Relaxed structures: P42/mnm MgF2(110) on I222 Ag2BaSnS4(001)

5 cells of MgF2(110) on 2 of Ag2BaSnS4(001), with [1-11] along [010]; the film is strained by +2.7% and −2.9% in the plane and −0.3% along its normal. The learned potential PET-MAD placed the film on the substrate, for up to three pairs of terminations. DFT then relaxed up to 6 Å on each side of the interface, with the rest of the substrate held and the rest of the film rigid, and the same atoms of each slab alone.

The interface (24 Ag, 12 Ba, 120 F, 60 Mg, 48 S and 12 Sn atoms), relaxed in r2SCAN+rVV10:
276
Lattice="0 7.1502 0 -13.6903 0 0 0 0 56" pbc="T T F"
S -8.773 1.414 6.521
S -1.927 1.414 6.521
S -11.783 5.763 6.52
S -4.937 5.763 6.52
Ag -6.854 0.015 6.59
Ag -0.009 0.015 6.59
Sn -10.274 0.009 7.767
Sn -3.429 0.009 7.767
Ba -6.844 3.582 8.03
Ba 0.001 3.582 8.03
S -11.614 1.412 9.236
S -4.769 1.412 9.236
S -8.927 5.752 9.225
S -2.082 5.752 9.225
Ag -6.846 0.006 9.547
Ag -0.001 0.006 9.547
Ag -10.27 3.58 10.357
Ag -3.425 3.58 10.357
S -8.228 2.164 10.583
S -1.383 2.164 10.583
S -12.314 4.994 10.585
S -5.469 4.994 10.585
Ba -10.268 0 11.941
Ba -3.423 0 11.941
Sn -6.845 3.575 11.941
Sn 0 3.575 11.941
S -12.3 2.184 13.32
S -5.455 2.184 13.32
S -8.236 4.966 13.32
S -1.39 4.966 13.32
Ag -10.268 3.575 13.464
Ag -3.423 3.575 13.464
Ag -6.845 0 14.462
Ag 0 0 14.462
S -8.877 1.391 14.607
S -2.032 1.391 14.607
S -11.658 5.759 14.607
S -4.813 5.759 14.607
Sn -10.268 0 15.986
Sn -3.423 0 15.986
Ba -6.845 3.575 15.986
Ba 0 3.575 15.986
S -11.658 1.391 17.364
S -4.813 1.391 17.364
S -8.877 5.759 17.364
S -2.032 5.759 17.364
Ag -6.845 0 17.509
Ag 0 0 17.509
Ag -10.268 3.575 18.507
Ag -3.423 3.575 18.507
S -8.236 2.184 18.651
S -1.39 2.184 18.651
S -12.3 4.966 18.651
S -5.455 4.966 18.651
Ba -10.268 0 20.03
Ba -3.423 0 20.03
Sn -6.845 3.575 20.03
Sn 0 3.575 20.03
S -12.3 2.184 21.409
S -5.455 2.184 21.409
S -8.236 4.966 21.409
S -1.39 4.966 21.409
Ag -10.268 3.575 21.554
Ag -3.423 3.575 21.554
Ag -6.845 0 22.551
Ag 0 0 22.551
S -8.877 1.391 22.696
S -2.032 1.391 22.696
S -11.658 5.759 22.696
S -4.813 5.759 22.696
Sn -10.268 0 24.075
Sn -3.423 0 24.075
Ba -6.845 3.575 24.075
Ba 0 3.575 24.075
S -11.555 1.536 25.409
S -2.139 5.61 25.41
S -4.845 1.337 25.46
S -8.833 5.826 25.455
Ag -13.679 7.14 25.495
Ag -3.439 3.415 26.077
Ag -10.257 3.774 26.147
Ag -6.841 0.009 26.441
S -1.287 1.952 26.561
S -12.405 5.168 26.585
S -8.338 2.328 27.049
S -5.387 4.838 27.065
Sn -0.028 3.569 27.814
Ba -10.558 0.452 28.314
Ba -3.142 6.738 28.301
Sn -6.866 3.579 28.511
Ag -3.639 2.904 28.976
Ag -10.157 4.25 29.065
S -5.545 1.491 29.189
S -8.223 5.629 29.21
S -1.709 4.2 29.333
S -12.108 2.967 29.43
F -12.079 0.404 30.637
F -1.446 6.744 30.618
F -9.504 2.002 30.663
F -4.082 5.222 30.664
F -6.784 3.609 30.766
Mg -13.622 0.011 31.786
F -3.515 0.456 31.831
F -0.726 1.819 31.804
F -12.828 5.355 31.821
Mg -5.438 0.857 31.868
F -7.372 1.069 31.904
Mg -10.879 1.37 31.939
Mg -13.601 3.578 31.931
Mg -2.663 5.817 31.912
F -6.195 6.125 31.896
Mg -8.122 6.334 31.885
F -10.029 6.746 31.879
F -4.52 2.676 32.006
Mg -8.185 2.798 31.96
Mg -5.371 4.4 31.954
Mg -2.632 2.219 32.058
F -9.028 4.52 32.066
Mg -10.914 4.985 32.076
F -11.657 3.159 32.198
F -1.855 4.033 32.166
F -12.281 0.665 33.188
F -9.502 2.05 33.249
F -6.766 3.59 33.225
F -4.034 5.131 33.238
F -1.282 6.531 33.184
F -5.404 0.773 33.878
F -13.617 3.587 33.923
F -8.139 6.424 33.89
F -2.637 2.115 33.963
F -10.919 5.087 33.977
Mg -6.772 0.022 35.164
F -10.328 0.329 35.212
Mg -12.253 0.721 35.179
F -0.475 1.142 35.21
Mg -4.048 1.451 35.211
F -7.581 1.765 35.203
Mg -9.514 2.151 35.205
F -11.439 2.555 35.194
Mg -1.29 2.889 35.218
F -4.837 3.209 35.187
Mg -6.773 3.597 35.191
F -8.709 3.983 35.186
Mg -12.26 4.301 35.221
F -2.107 4.636 35.191
Mg -4.031 5.04 35.2
F -5.962 5.429 35.197
Mg -9.499 5.742 35.215
F -13.078 6.048 35.209
Mg -1.298 6.47 35.176
F -3.223 6.864 35.209
F -5.405 0.736 36.478
F -2.667 2.166 36.478
F -13.619 3.596 36.478
F -10.881 5.026 36.478
F -8.143 6.456 36.478
F -12.249 0.736 37.169
F -9.511 2.166 37.169
F -6.773 3.596 37.169
F -4.035 5.026 37.169
F -1.297 6.457 37.169
Mg -13.618 0.021 38.44
F -3.478 0.338 38.44
Mg -5.404 0.736 38.44
F -7.33 1.133 38.44
Mg -10.88 1.451 38.44
F -0.74 1.768 38.44
Mg -2.666 2.166 38.44
F -4.592 2.564 38.44
Mg -8.142 2.881 38.44
F -11.692 3.198 38.44
Mg -13.618 3.596 38.44
F -1.854 3.994 38.44
Mg -5.404 4.311 38.44
F -8.954 4.628 38.44
Mg -10.88 5.027 38.44
F -12.806 5.424 38.44
Mg -2.666 5.741 38.44
F -6.216 6.058 38.44
Mg -8.142 6.457 38.44
F -10.068 6.854 38.44
F -12.25 0.736 39.711
F -9.512 2.166 39.711
F -6.774 3.596 39.711
F -4.036 5.026 39.711
F -1.298 6.456 39.711
F -5.404 0.736 40.402
F -2.666 2.166 40.402
F -13.618 3.596 40.402
F -10.88 5.026 40.402
F -8.142 6.457 40.402
Mg -6.773 0.021 41.673
F -10.323 0.338 41.673
Mg -12.249 0.736 41.673
F -0.485 1.133 41.673
Mg -4.035 1.451 41.673
F -7.585 1.768 41.673
Mg -9.511 2.166 41.673
F -11.437 2.564 41.673
Mg -1.297 2.881 41.673
F -4.847 3.198 41.673
Mg -6.773 3.596 41.673
F -8.699 3.994 41.673
Mg -12.249 4.311 41.673
F -2.109 4.628 41.673
Mg -4.035 5.027 41.673
F -5.961 5.424 41.673
Mg -9.511 5.741 41.673
F -13.061 6.058 41.673
Mg -1.297 6.457 41.673
F -3.223 6.854 41.673
F -5.405 0.736 42.944
F -2.667 2.166 42.944
F -13.619 3.596 42.944
F -10.881 5.026 42.944
F -8.143 6.456 42.944
F -12.249 0.736 43.635
F -9.511 2.166 43.635
F -6.773 3.596 43.635
F -4.035 5.026 43.635
F -1.297 6.457 43.635
Mg -13.619 0.021 44.871
F -3.476 0.332 44.911
F -7.331 1.14 44.919
Mg -10.88 1.451 44.871
F -0.738 1.762 44.911
F -4.593 2.57 44.919
Mg -8.142 2.881 44.871
F -11.69 3.192 44.911
F -1.855 4 44.919
Mg -5.404 4.311 44.871
F -8.952 4.622 44.911
F -12.807 5.43 44.919
Mg -2.666 5.741 44.871
F -6.214 6.052 44.911
F -10.069 6.86 44.919
Mg -5.403 0.735 44.957
Mg -2.665 2.166 44.957
Mg -13.617 3.596 44.957
Mg -10.879 5.026 44.957
Mg -8.141 6.456 44.957
F -12.253 0.741 46.161
F -9.515 2.171 46.161
F -6.777 3.601 46.161
F -4.039 5.031 46.161
F -1.301 6.461 46.161
F -5.401 0.729 46.925
F -2.663 2.159 46.925
F -13.615 3.589 46.925
F -10.877 5.019 46.925
F -8.139 6.449 46.925
Mg -12.249 0.735 48.063
Mg -9.511 2.165 48.063
Mg -6.773 3.595 48.063
Mg -4.035 5.025 48.063
Mg -1.297 6.455 48.063
Mg -6.774 0.018 48.34
F -10.345 0.376 48.264
F -0.461 1.091 48.29
Mg -4.036 1.448 48.34
F -7.607 1.806 48.264
F -11.414 2.521 48.29
Mg -1.298 2.878 48.34
F -4.869 3.236 48.264
F -8.676 3.951 48.29
Mg -12.251 4.308 48.34
F -2.131 4.666 48.264
F -5.937 5.381 48.29
Mg -9.513 5.738 48.34
F -13.083 6.096 48.264
F -3.199 6.811 48.29
F -5.41 0.739 49.471
F -2.672 2.169 49.471
F -13.624 3.599 49.471
F -10.886 5.029 49.471
F -8.148 6.459 49.471

The strained slab of P42/mnm MgF2(110) alone (120 F and 60 Mg atoms), relaxed in r2SCAN+rVV10:
180
Lattice="0 7.1502 0 -13.6903 0 0 0 0 32" pbc="T T F"
F -12.263 0.772 6.585
F -9.525 2.202 6.585
F -6.787 3.632 6.585
F -4.049 5.062 6.585
F -1.311 6.492 6.585
Mg -13.613 0.02 7.701
F -7.301 1.089 7.734
Mg -10.875 1.45 7.701
F -4.563 2.519 7.735
Mg -8.137 2.88 7.701
F -1.825 3.949 7.735
Mg -5.399 4.31 7.701
F -12.777 5.38 7.735
Mg -2.661 5.74 7.701
F -10.039 6.809 7.734
F -3.495 0.373 7.832
F -0.757 1.803 7.832
F -11.709 3.233 7.833
F -8.971 4.663 7.833
F -6.233 6.093 7.833
Mg -5.4 0.735 7.983
Mg -2.662 2.165 7.983
Mg -13.614 3.595 7.983
Mg -10.877 5.025 7.983
Mg -8.138 6.455 7.983
F -12.228 0.703 9.129
F -9.49 2.133 9.129
F -6.752 3.563 9.129
F -4.014 4.994 9.129
F -1.276 6.423 9.129
F -5.413 0.758 9.891
F -2.675 2.188 9.891
F -13.627 3.618 9.89
F -10.889 5.049 9.891
F -8.151 6.479 9.891
Mg -12.247 0.735 11.095
F -0.486 1.143 11.121
Mg -9.509 2.166 11.095
F -11.438 2.573 11.121
Mg -6.771 3.595 11.095
F -8.7 4.003 11.121
Mg -4.033 5.026 11.095
F -5.962 5.433 11.121
Mg -1.295 6.456 11.095
F -3.224 6.863 11.121
Mg -6.773 0.026 11.18
F -10.322 0.338 11.152
Mg -4.035 1.456 11.18
F -7.584 1.768 11.152
Mg -1.297 2.886 11.18
F -4.845 3.198 11.152
Mg -12.249 4.316 11.18
F -2.107 4.628 11.152
Mg -9.511 5.746 11.18
F -13.06 6.058 11.152
F -5.402 0.736 12.42
F -2.664 2.166 12.42
F -13.616 3.596 12.42
F -10.878 5.026 12.42
F -8.14 6.456 12.42
F -12.246 0.737 13.111
F -9.508 2.167 13.111
F -6.77 3.597 13.111
F -4.032 5.027 13.111
F -1.294 6.457 13.111
Mg -13.615 0.021 14.382
F -3.475 0.339 14.382
Mg -5.401 0.737 14.382
F -7.327 1.134 14.382
Mg -10.877 1.451 14.382
F -0.737 1.769 14.382
Mg -2.663 2.167 14.382
F -4.589 2.564 14.382
Mg -8.139 2.881 14.382
F -11.689 3.199 14.382
Mg -13.615 3.597 14.382
F -1.851 3.994 14.382
Mg -5.401 4.311 14.382
F -8.951 4.629 14.382
Mg -10.877 5.027 14.382
F -12.803 5.424 14.382
Mg -2.663 5.742 14.382
F -6.213 6.059 14.382
Mg -8.139 6.457 14.382
F -10.065 6.854 14.382
F -12.247 0.736 15.653
F -9.509 2.166 15.653
F -6.771 3.596 15.653
F -4.033 5.026 15.653
F -1.295 6.456 15.653
F -5.401 0.737 16.344
F -2.663 2.167 16.344
F -13.615 3.597 16.344
F -10.877 5.027 16.344
F -8.139 6.457 16.344
Mg -6.77 0.021 17.615
F -10.32 0.339 17.615
Mg -12.246 0.737 17.615
F -0.482 1.134 17.615
Mg -4.032 1.451 17.615
F -7.582 1.769 17.615
Mg -9.508 2.167 17.615
F -11.434 2.564 17.615
Mg -1.294 2.881 17.615
F -4.844 3.199 17.615
Mg -6.77 3.597 17.615
F -8.696 3.994 17.615
Mg -12.246 4.311 17.615
F -2.106 4.629 17.615
Mg -4.032 5.027 17.615
F -5.958 5.424 17.615
Mg -9.508 5.742 17.615
F -13.058 6.059 17.615
Mg -1.294 6.457 17.615
F -3.22 6.854 17.615
F -5.402 0.736 18.886
F -2.664 2.166 18.886
F -13.616 3.596 18.886
F -10.878 5.026 18.886
F -8.14 6.456 18.886
F -12.246 0.737 19.577
F -9.508 2.167 19.577
F -6.77 3.597 19.577
F -4.032 5.027 19.577
F -1.294 6.457 19.577
Mg -13.615 0.022 20.813
Mg -10.877 1.452 20.813
Mg -8.139 2.882 20.813
Mg -5.401 4.312 20.813
Mg -2.663 5.742 20.813
F -3.473 0.333 20.853
Mg -5.4 0.736 20.899
F -7.328 1.14 20.861
F -0.735 1.763 20.853
Mg -2.662 2.166 20.899
F -4.59 2.57 20.861
F -11.687 3.193 20.853
Mg -13.614 3.596 20.899
F -1.852 4 20.861
F -8.949 4.623 20.853
Mg -10.876 5.026 20.899
F -12.804 5.43 20.861
F -6.211 6.053 20.853
Mg -8.138 6.456 20.899
F -10.066 6.86 20.861
F -12.25 0.741 22.103
F -9.512 2.171 22.103
F -6.774 3.601 22.103
F -4.036 5.031 22.103
F -1.298 6.461 22.103
F -5.398 0.73 22.867
F -2.66 2.16 22.867
F -13.612 3.59 22.867
F -10.874 5.02 22.867
F -8.136 6.45 22.867
Mg -12.246 0.735 24.005
Mg -9.508 2.165 24.005
Mg -6.77 3.595 24.005
Mg -4.032 5.025 24.005
Mg -1.294 6.455 24.005
F -10.342 0.377 24.206
F -0.458 1.092 24.232
F -7.604 1.807 24.206
F -11.411 2.522 24.232
F -4.866 3.237 24.206
F -8.672 3.952 24.232
F -2.128 4.667 24.206
F -5.934 5.382 24.232
F -13.08 6.097 24.206
F -3.196 6.812 24.232
Mg -6.771 0.019 24.282
Mg -4.033 1.449 24.282
Mg -1.295 2.879 24.282
Mg -12.248 4.309 24.282
Mg -9.509 5.739 24.282
F -5.407 0.74 25.413
F -2.668 2.17 25.413
F -13.621 3.6 25.413
F -10.883 5.03 25.413
F -8.145 6.46 25.413
